Relaxed structures from a DFT study of C2H5 adsorbed on Si-terminated hexagonal MoSi2(10-11)

They can include metastable forms and reference structures, such as a clean host or a free molecule. Learned potentials proposed many of the starting structures, and made any amorphous part.

A slab (C2H5Mo18Si42), relaxed in rev-vdW-DF2 with the first 27 atoms held:
67
Lattice="10.3614 0 0 -1.1248 10.3002 0 0 0 22.5" pbc="T T F"
Si 4.466 0.665 6
Si 9.451 2.389 6.018
Si 7.545 4.098 6
Si 2.169 5.822 6.018
Si 0.262 7.532 6
Si 5.248 9.255 6.018
Si 1.502 1.751 6.596
Si 4.58 5.184 6.596
Si 7.659 8.617 6.596
Si 7.383 1.099 7.139
Mo 5.476 2.832 7.148
Si 0.1 4.532 7.139
Mo 8.555 6.265 7.148
Si 3.179 7.965 7.139
Mo 1.273 9.699 7.148
Mo 9.818 0.487 7.717
Mo 2.536 3.92 7.717
Mo 5.614 7.354 7.717
Si 3.408 1.566 8.296
Mo 8.417 3.292 8.287
Si 6.487 4.999 8.296
Mo 1.134 6.726 8.287
Si -0.796 8.433 8.296
Mo 4.213 10.159 8.287
Si 0.491 2.657 8.839
Si 3.57 6.09 8.839
Si 6.649 9.524 8.839
Si 1.385 0.373 9.375
Si 6.36 2.083 9.425
Si 4.469 3.806 9.386
Si 9.453 5.542 9.426
Si 7.544 7.237 9.378
Si 2.161 8.984 9.418
Si 8.775 1.475 10.08
Si 1.484 4.904 10.068
Si 4.561 8.342 10.064
Mo 2.34 2.552 10.479
Si 7.381 4.24 10.505
Mo 8.503 9.423 10.479
Si 4.281 0.829 10.591
Mo 5.407 5.979 10.561
Si 0.064 7.706 10.575
Mo 2.468 7.071 11.135
Mo 6.711 0.187 11.182
Mo 9.794 3.621 11.186
Mo 5.269 3.032 11.624
Mo 8.359 6.479 11.613
Mo 1.063 9.917 11.605
Si 0.321 1.272 11.829
Si 3.358 4.694 11.802
Si 6.468 8.126 11.828
Si 7.689 2.375 12.229
Si 0.401 5.845 12.219
Si 3.449 9.241 12.237
Si 6.609 4.948 12.713
Si 3.222 1.716 12.817
Si 1.522 3.448 12.845
Si 4.441 6.989 12.779
Si 9.41 8.602 12.822
Si 7.658 10.293 12.836
C 4.419 6.544 14.638
H 4.294 5.454 14.747
H 2.31 7.047 14.945
H 5.405 6.8 15.061
H 3.423 8.382 15.304
C 3.296 7.291 15.37
H 3.285 7.018 16.436

A slab (C2H5Mo18Si42), relaxed in rev-vdW-DF2 with the first 27 atoms held:
67
Lattice="10.3614 0 0 -1.1248 10.3002 0 0 0 22.5" pbc="T T F"
Si 4.466 0.665 6
Si 9.451 2.389 6.018
Si 7.545 4.098 6
Si 2.169 5.822 6.018
Si 0.262 7.532 6
Si 5.248 9.255 6.018
Si 1.502 1.751 6.596
Si 4.58 5.184 6.596
Si 7.659 8.617 6.596
Si 7.383 1.099 7.139
Mo 5.476 2.832 7.148
Si 0.1 4.532 7.139
Mo 8.555 6.265 7.148
Si 3.179 7.965 7.139
Mo 1.273 9.699 7.148
Mo 9.818 0.487 7.717
Mo 2.536 3.92 7.717
Mo 5.614 7.354 7.717
Si 3.408 1.566 8.296
Mo 8.417 3.292 8.287
Si 6.487 4.999 8.296
Mo 1.134 6.726 8.287
Si -0.796 8.433 8.296
Mo 4.213 10.159 8.287
Si 0.491 2.657 8.839
Si 3.57 6.09 8.839
Si 6.649 9.524 8.839
Si 1.385 0.374 9.375
Si 6.359 2.083 9.424
Si 4.469 3.806 9.386
Si 9.454 5.543 9.426
Si 7.544 7.237 9.378
Si 2.16 8.985 9.418
Si 8.775 1.475 10.08
Si 1.484 4.905 10.071
Si 4.559 8.342 10.064
Mo 2.34 2.553 10.479
Si 7.38 4.24 10.502
Mo 8.502 9.423 10.479
Si 4.28 0.828 10.592
Mo 5.407 5.979 10.561
Si 0.062 7.707 10.575
Mo 2.466 7.074 11.134
Mo 6.71 0.186 11.183
Mo 9.793 3.622 11.184
Mo 5.268 3.032 11.624
Mo 8.359 6.48 11.614
Mo 1.062 9.918 11.605
Si 0.32 1.273 11.83
Si 3.361 4.698 11.81
Si 6.465 8.124 11.82
Si 7.688 2.375 12.228
Si 0.401 5.844 12.22
Si 3.448 9.241 12.241
Si 6.615 4.941 12.713
Si 3.219 1.718 12.817
Si 1.519 3.449 12.844
Si 4.437 6.992 12.779
Si 9.41 8.603 12.822
Si 7.659 10.293 12.835
C 4.445 6.593 14.648
H 4.642 5.522 14.816
H 3.398 6.766 14.956
H 6.453 7.301 15.159
H 5.193 8.542 15.314
C 5.407 7.472 15.458
H 5.32 7.253 16.533

A slab (C2H5Mo18Si42), relaxed in rev-vdW-DF2 with the first 27 atoms held:
67
Lattice="10.3614 0 0 -1.1248 10.3002 0 0 0 22.5" pbc="T T F"
Si 4.466 0.665 6
Si 9.451 2.389 6.018
Si 7.545 4.098 6
Si 2.169 5.822 6.018
Si 0.262 7.532 6
Si 5.248 9.255 6.018
Si 1.502 1.751 6.596
Si 4.58 5.184 6.596
Si 7.659 8.617 6.596
Si 7.383 1.099 7.139
Mo 5.476 2.832 7.148
Si 0.1 4.532 7.139
Mo 8.555 6.265 7.148
Si 3.179 7.965 7.139
Mo 1.273 9.699 7.148
Mo 9.818 0.487 7.717
Mo 2.536 3.92 7.717
Mo 5.614 7.354 7.717
Si 3.408 1.566 8.296
Mo 8.417 3.292 8.287
Si 6.487 4.999 8.296
Mo 1.134 6.726 8.287
Si -0.796 8.433 8.296
Mo 4.213 10.159 8.287
Si 0.491 2.657 8.839
Si 3.57 6.09 8.839
Si 6.649 9.524 8.839
Si 1.386 0.371 9.378
Si 6.365 2.117 9.418
Si 4.464 3.806 9.375
Si 9.439 5.516 9.425
Si 7.548 7.239 9.386
Si 2.17 8.976 9.426
Si 8.765 1.476 10.065
Si 1.493 4.908 10.08
Si 4.562 8.337 10.068
Mo 2.345 2.556 10.479
Mo 5.419 5.985 10.479
Si 0.098 7.673 10.505
Si 4.267 0.84 10.575
Si 7.36 4.262 10.591
Mo 8.486 9.413 10.561
Mo 6.671 0.204 11.134
Mo 9.79 3.62 11.182
Mo 2.511 7.054 11.186
Mo 5.266 3.05 11.605
Mo 8.348 6.465 11.624
Mo 1.076 9.913 11.613
Si 0.309 1.259 11.829
Si 3.4 4.705 11.828
Si 6.437 8.127 11.801
Si 7.652 2.373 12.237
Si 0.406 5.808 12.229
Si 3.48 9.278 12.219
Si -0.673 8.381 12.713
Si 8.644 0.122 12.779
Si 3.253 1.735 12.822
Si 1.501 3.426 12.836
Si 6.3 5.149 12.817
Si 4.601 6.881 12.845
C 7.491 9.971 14.637
H 7.373 8.88 14.742
H 6.5 0.155 14.937
H 8.473 10.233 15.065
H 7.6 1.498 15.305
C 7.483 0.405 15.367
H 7.469 0.128 16.432

A slab (C2H5Mo18Si42), relaxed in rev-vdW-DF2 with the first 27 atoms held:
67
Lattice="10.3614 0 0 -1.1248 10.3002 0 0 0 22.5" pbc="T T F"
Si 4.466 0.665 6
Si 9.451 2.389 6.018
Si 7.545 4.098 6
Si 2.169 5.822 6.018
Si 0.262 7.532 6
Si 5.248 9.255 6.018
Si 1.502 1.751 6.596
Si 4.58 5.184 6.596
Si 7.659 8.617 6.596
Si 7.383 1.099 7.139
Mo 5.476 2.832 7.148
Si 0.1 4.532 7.139
Mo 8.555 6.265 7.148
Si 3.179 7.965 7.139
Mo 1.273 9.699 7.148
Mo 9.818 0.487 7.717
Mo 2.536 3.92 7.717
Mo 5.614 7.354 7.717
Si 3.408 1.566 8.296
Mo 8.417 3.292 8.287
Si 6.487 4.999 8.296
Mo 1.134 6.726 8.287
Si -0.796 8.433 8.296
Mo 4.213 10.159 8.287
Si 0.491 2.657 8.839
Si 3.57 6.09 8.839
Si 6.649 9.524 8.839
Si 1.385 0.373 9.373
Si 6.359 2.082 9.425
Si 4.469 3.807 9.387
Si 9.455 5.543 9.425
Si 7.545 7.237 9.377
Si 2.16 8.982 9.418
Si 8.775 1.473 10.079
Si 1.486 4.906 10.07
Si 4.561 8.341 10.062
Mo 2.341 2.552 10.479
Si 7.379 4.239 10.501
Mo 8.501 9.422 10.48
Si 4.28 0.832 10.587
Mo 5.41 5.98 10.56
Si 0.068 7.705 10.576
Mo 6.708 0.182 11.183
Mo 9.791 3.622 11.182
Mo 2.474 7.072 11.151
Mo 5.266 3.034 11.628
Mo 8.362 6.476 11.612
Mo 1.059 9.918 11.603
Si 0.316 1.272 11.83
Si 3.361 4.697 11.809
Si 6.476 8.128 11.816
Si 7.687 2.376 12.229
Si 0.401 5.842 12.224
Si 3.441 9.256 12.23
Si 6.617 4.941 12.713
Si 3.214 1.718 12.819
Si 1.509 3.441 12.835
Si 4.454 6.998 12.778
Si 9.407 8.597 12.822
Si 7.663 10.298 12.839
C 4.569 6.728 14.668
H 5.57 6.34 14.922
H 3.557 4.817 14.988
H 2.466 6.218 15.003
H 4.533 7.757 15.069
C 3.468 5.869 15.296
H 3.532 5.908 16.394
